Relaxed structures from a DFT study of SiBrCH3 adsorbed on Si-terminated TiSi(210) (axes b < c < a)

They can include metastable forms and reference structures, such as a clean host or a free molecule. Learned potentials proposed many of the starting structures, and made any amorphous part.

A slab (BrCH3Si33Ti32), relaxed in rev-vdW-DF2 with the first 36 atoms held:
70
Lattice="10.9641 0 0 -4.5495 8.8918 0 0 0 25" pbc="T T F"
Si -0.157 1.901 6
Si 4.657 3.206 6
Si -2.432 6.347 6
Si 2.382 7.652 6
Ti 2.087 3.151 6.142
Ti 6.984 4.295 6.142
Ti -0.188 7.597 6.142
Ti 4.709 8.741 6.142
Ti 1.447 0.019 6.636
Ti 6.344 1.162 6.636
Ti -0.828 4.465 6.636
Ti 4.069 5.608 6.636
Si 3.774 1.107 6.778
Si 8.588 2.413 6.778
Si 1.499 5.553 6.778
Si 6.313 6.859 6.778
Si 8.401 0.67 8.426
Si 2.251 1.975 8.426
Si 6.126 5.116 8.426
Si -0.024 6.421 8.426
Ti -0.319 1.92 8.568
Ti 4.578 3.064 8.568
Ti -2.594 6.366 8.568
Ti 2.303 7.51 8.568
Ti 7.73 3.234 9.062
Ti 1.663 4.377 9.062
Ti 5.455 7.68 9.062
Ti -0.612 8.823 9.062
Si 6.182 1.181 9.204
Si -0.907 4.322 9.204
Si 3.907 5.627 9.204
Si -3.182 8.768 9.204
Si -0.155 0.744 10.852
Si 3.72 3.885 10.852
Si -2.43 5.19 10.852
Si 1.445 8.331 10.852
Ti 8.236 0.688 11.032
Ti 2.181 1.816 11.027
Ti 5.952 5.134 11.041
Ti -0.103 6.269 11.045
Ti 5.316 1.999 11.525
Ti -0.744 3.143 11.501
Ti 3.04 6.458 11.499
Ti -3.015 7.59 11.507
Si 7.628 3.128 11.615
Si 1.525 4.346 11.621
Si 5.353 7.574 11.629
Si -0.759 8.796 11.675
Ti -0.203 0.615 13.348
Ti 1.341 8.281 13.344
Si 1.312 2.7 13.447
Ti 3.587 3.91 13.367
Ti -2.468 5.052 13.351
Si 6.204 3.89 13.502
Si -0.967 7.153 13.533
Si 3.918 8.346 13.516
Ti 7.941 1.902 13.749
Ti 0.672 5.265 13.771
Ti 5.592 6.322 13.773
Ti 2.96 0.818 13.954
Si 5.397 1.729 14.177
Si -0.887 3.175 14.196
Si 2.969 6.278 14.184
Si -3.217 7.583 14.168
Si 3.999 3.094 15.658
Br 2.614 1.247 16.542
H 5.841 4.061 16.987
C 4.995 3.401 17.238
H 5.376 2.47 17.678
H 4.357 3.909 17.976

A slab (BrCH3Si33Ti32), relaxed in rev-vdW-DF2 with the first 36 atoms held:
70
Lattice="10.9641 0 0 -4.5495 8.8918 0 0 0 25" pbc="T T F"
Si -0.157 1.901 6
Si 4.657 3.206 6
Si -2.432 6.347 6
Si 2.382 7.652 6
Ti 2.087 3.151 6.142
Ti 6.984 4.295 6.142
Ti -0.188 7.597 6.142
Ti 4.709 8.741 6.142
Ti 1.447 0.019 6.636
Ti 6.344 1.162 6.636
Ti -0.828 4.465 6.636
Ti 4.069 5.608 6.636
Si 3.774 1.107 6.778
Si 8.588 2.413 6.778
Si 1.499 5.553 6.778
Si 6.313 6.859 6.778
Si 8.401 0.67 8.426
Si 2.251 1.975 8.426
Si 6.126 5.116 8.426
Si -0.024 6.421 8.426
Ti -0.319 1.92 8.568
Ti 4.578 3.064 8.568
Ti -2.594 6.366 8.568
Ti 2.303 7.51 8.568
Ti 7.73 3.234 9.062
Ti 1.663 4.377 9.062
Ti 5.455 7.68 9.062
Ti -0.612 8.823 9.062
Si 6.182 1.181 9.204
Si -0.907 4.322 9.204
Si 3.907 5.627 9.204
Si -3.182 8.768 9.204
Si -0.155 0.744 10.852
Si 3.72 3.885 10.852
Si -2.43 5.19 10.852
Si 1.445 8.331 10.852
Ti 8.232 0.691 11.037
Ti 2.175 1.824 11.045
Ti 5.957 5.14 11.032
Ti -0.1 6.26 11.031
Ti 5.315 1.993 11.511
Ti -0.744 3.149 11.514
Ti 3.046 6.445 11.507
Ti -3.019 7.592 11.502
Si 7.618 3.128 11.62
Si 5.352 7.576 11.619
Si -0.753 8.789 11.619
Si 1.519 4.36 11.675
Ti -0.172 0.586 13.345
Ti 1.329 8.362 13.349
Ti 3.614 3.904 13.358
Ti -2.486 5.063 13.365
Si 1.359 2.703 13.522
Si 6.18 3.901 13.515
Si -0.951 7.163 13.461
Si 3.923 8.351 13.515
Ti 2.955 0.798 13.778
Ti 7.843 1.873 13.753
Ti 5.611 6.345 13.766
Ti 0.66 5.252 13.956
Si -0.903 3.022 14.12
Si 5.241 1.831 14.202
Si 3.001 6.269 14.168
Si -3.182 7.624 14.174
Si -1.822 4.604 15.68
Br 0.253 5.62 16.559
H 7.762 3.086 17.062
C 8.647 3.708 17.272
H -1.51 3.073 17.66
H 8.377 4.449 18.041

A slab (BrCH3Si33Ti32), relaxed in rev-vdW-DF2 with the first 36 atoms held:
70
Lattice="10.9641 0 0 -4.5495 8.8918 0 0 0 25" pbc="T T F"
Si -0.157 1.901 6
Si 4.657 3.206 6
Si -2.432 6.347 6
Si 2.382 7.652 6
Ti 2.087 3.151 6.142
Ti 6.984 4.295 6.142
Ti -0.188 7.597 6.142
Ti 4.709 8.741 6.142
Ti 1.447 0.019 6.636
Ti 6.344 1.162 6.636
Ti -0.828 4.465 6.636
Ti 4.069 5.608 6.636
Si 3.774 1.107 6.778
Si 8.588 2.413 6.778
Si 1.499 5.553 6.778
Si 6.313 6.859 6.778
Si 8.401 0.67 8.426
Si 2.251 1.975 8.426
Si 6.126 5.116 8.426
Si -0.024 6.421 8.426
Ti -0.319 1.92 8.568
Ti 4.578 3.064 8.568
Ti -2.594 6.366 8.568
Ti 2.303 7.51 8.568
Ti 7.73 3.234 9.062
Ti 1.663 4.377 9.062
Ti 5.455 7.68 9.062
Ti -0.612 8.823 9.062
Si 6.182 1.181 9.204
Si -0.907 4.322 9.204
Si 3.907 5.627 9.204
Si -3.182 8.768 9.204
Si -0.155 0.744 10.852
Si 3.72 3.885 10.852
Si -2.43 5.19 10.852
Si 1.445 8.331 10.852
Ti 8.236 0.683 11.041
Ti 2.175 1.82 11.038
Ti 5.952 5.144 11.022
Ti -0.103 6.269 11.034
Ti 5.317 2 11.541
Ti -0.748 3.143 11.508
Ti 3.048 6.458 11.499
Ti -3.019 7.587 11.51
Si 7.633 3.125 11.605
Si 1.513 4.35 11.621
Si -0.754 8.791 11.627
Si 5.363 7.564 11.682
Ti 3.571 3.923 13.335
Ti -2.476 5.066 13.349
Ti -0.203 0.639 13.36
Si 6.196 3.904 13.401
Ti 1.322 8.355 13.356
Si 1.308 2.715 13.514
Si -0.968 7.171 13.515
Si 3.916 8.362 13.531
Ti 2.949 0.824 13.771
Ti 7.893 1.914 13.761
Ti 0.652 5.27 13.769
Ti 5.593 6.314 13.951
Si -0.918 3.181 14.2
Si 2.921 6.309 14.151
Si -3.196 7.649 14.188
Si 5.308 1.829 14.262
Si 4.153 3.655 15.667
Br 5.662 5.411 16.518
H 2.963 2.076 17.153
C 3.654 2.916 17.332
H 4.521 2.55 17.899
H 3.135 3.678 17.933

A slab (BrCH3Si33Ti32), relaxed in rev-vdW-DF2 with the first 36 atoms held:
70
Lattice="10.9641 0 0 -4.5495 8.8918 0 0 0 25" pbc="T T F"
Si -0.157 1.901 6
Si 4.657 3.206 6
Si -2.432 6.347 6
Si 2.382 7.652 6
Ti 2.087 3.151 6.142
Ti 6.984 4.295 6.142
Ti -0.188 7.597 6.142
Ti 4.709 8.741 6.142
Ti 1.447 0.019 6.636
Ti 6.344 1.162 6.636
Ti -0.828 4.465 6.636
Ti 4.069 5.608 6.636
Si 3.774 1.107 6.778
Si 8.588 2.413 6.778
Si 1.499 5.553 6.778
Si 6.313 6.859 6.778
Si 8.401 0.67 8.426
Si 2.251 1.975 8.426
Si 6.126 5.116 8.426
Si -0.024 6.421 8.426
Ti -0.319 1.92 8.568
Ti 4.578 3.064 8.568
Ti -2.594 6.366 8.568
Ti 2.303 7.51 8.568
Ti 7.73 3.234 9.062
Ti 1.663 4.377 9.062
Ti 5.455 7.68 9.062
Ti -0.612 8.823 9.062
Si 6.182 1.181 9.204
Si -0.907 4.322 9.204
Si 3.907 5.627 9.204
Si -3.182 8.768 9.204
Si -0.155 0.744 10.852
Si 3.72 3.885 10.852
Si -2.43 5.19 10.852
Si 1.445 8.331 10.852
Ti 8.231 0.687 11.033
Ti 5.959 5.133 11.028
Ti -0.09 6.261 11.033
Ti 2.164 1.833 11.05
Ti 5.317 2.004 11.503
Ti -0.739 3.142 11.511
Ti 3.05 6.44 11.499
Ti -3.022 7.591 11.491
Si 7.625 3.127 11.618
Si 5.35 7.572 11.615
Si -0.756 8.809 11.631
Si 1.518 4.355 11.694
Ti -2.489 5.034 13.349
Ti -0.191 0.603 13.352
Ti 3.613 3.873 13.36
Si -1.006 7.117 13.391
Ti 1.327 8.339 13.366
Si 6.19 3.9 13.512
Si 3.929 8.336 13.51
Si 1.32 2.705 13.567
Ti 5.588 6.32 13.748
Ti 2.945 0.782 13.827
Ti 7.865 1.879 13.757
Ti 0.644 5.271 13.981
Si 3.01 6.238 14.146
Si -3.224 7.566 14.148
Si 5.244 1.831 14.156
Si -0.939 3.12 14.178
Si 0.212 8.171 15.488
H 2.642 0.81 16
C 3.394 0.152 16.515
Br 0.056 5.84 16.523
H -1.752 8.302 17.064
H 3.902 0.821 17.229

A slab (BrCH3Si33Ti32), relaxed in rev-vdW-DF2 with the first 36 atoms held:
70
Lattice="10.9641 0 0 -4.5495 8.8918 0 0 0 25" pbc="T T F"
Si -0.157 1.901 6
Si 4.657 3.206 6
Si -2.432 6.347 6
Si 2.382 7.652 6
Ti 2.087 3.151 6.142
Ti 6.984 4.295 6.142
Ti -0.188 7.597 6.142
Ti 4.709 8.741 6.142
Ti 1.447 0.019 6.636
Ti 6.344 1.162 6.636
Ti -0.828 4.465 6.636
Ti 4.069 5.608 6.636
Si 3.774 1.107 6.778
Si 8.588 2.413 6.778
Si 1.499 5.553 6.778
Si 6.313 6.859 6.778
Si 8.401 0.67 8.426
Si 2.251 1.975 8.426
Si 6.126 5.116 8.426
Si -0.024 6.421 8.426
Ti -0.319 1.92 8.568
Ti 4.578 3.064 8.568
Ti -2.594 6.366 8.568
Ti 2.303 7.51 8.568
Ti 7.73 3.234 9.062
Ti 1.663 4.377 9.062
Ti 5.455 7.68 9.062
Ti -0.612 8.823 9.062
Si 6.182 1.181 9.204
Si -0.907 4.322 9.204
Si 3.907 5.627 9.204
Si -3.182 8.768 9.204
Si -0.155 0.744 10.852
Si 3.72 3.885 10.852
Si -2.43 5.19 10.852
Si 1.445 8.331 10.852
Ti 2.167 1.827 11.033
Ti 5.955 5.14 11.038
Ti -0.105 6.274 11.026
Ti 8.235 0.704 11.056
Ti 5.323 2.013 11.515
Ti -0.751 3.144 11.504
Ti 3.045 6.439 11.484
Ti -3.01 7.578 11.493
Si 1.513 4.348 11.617
Si -0.757 8.804 11.614
Si 7.619 3.141 11.662
Si 5.368 7.564 11.671
Ti 3.582 3.952 13.35
Ti 1.295 8.387 13.346
Ti -0.196 0.641 13.358
Ti -2.485 5.098 13.355
Si 3.85 8.379 13.42
Si 1.321 2.746 13.518
Si 6.168 3.965 13.538
Si -0.957 7.179 13.496
Ti 2.946 0.832 13.767
Ti 0.648 5.276 13.757
Ti 7.853 1.904 13.859
Ti 5.571 6.412 13.985
Si 2.896 6.316 14.137
Si 5.209 1.877 14.184
Si -0.931 3.216 14.157
Si -3.162 7.633 14.155
Si 9.691 0.48 15.5
H 7.389 1.728 15.953
C 8.209 1.164 16.491
Br 5.213 6.935 16.555
H 7.676 0.343 16.992
H 8.591 1.872 17.244
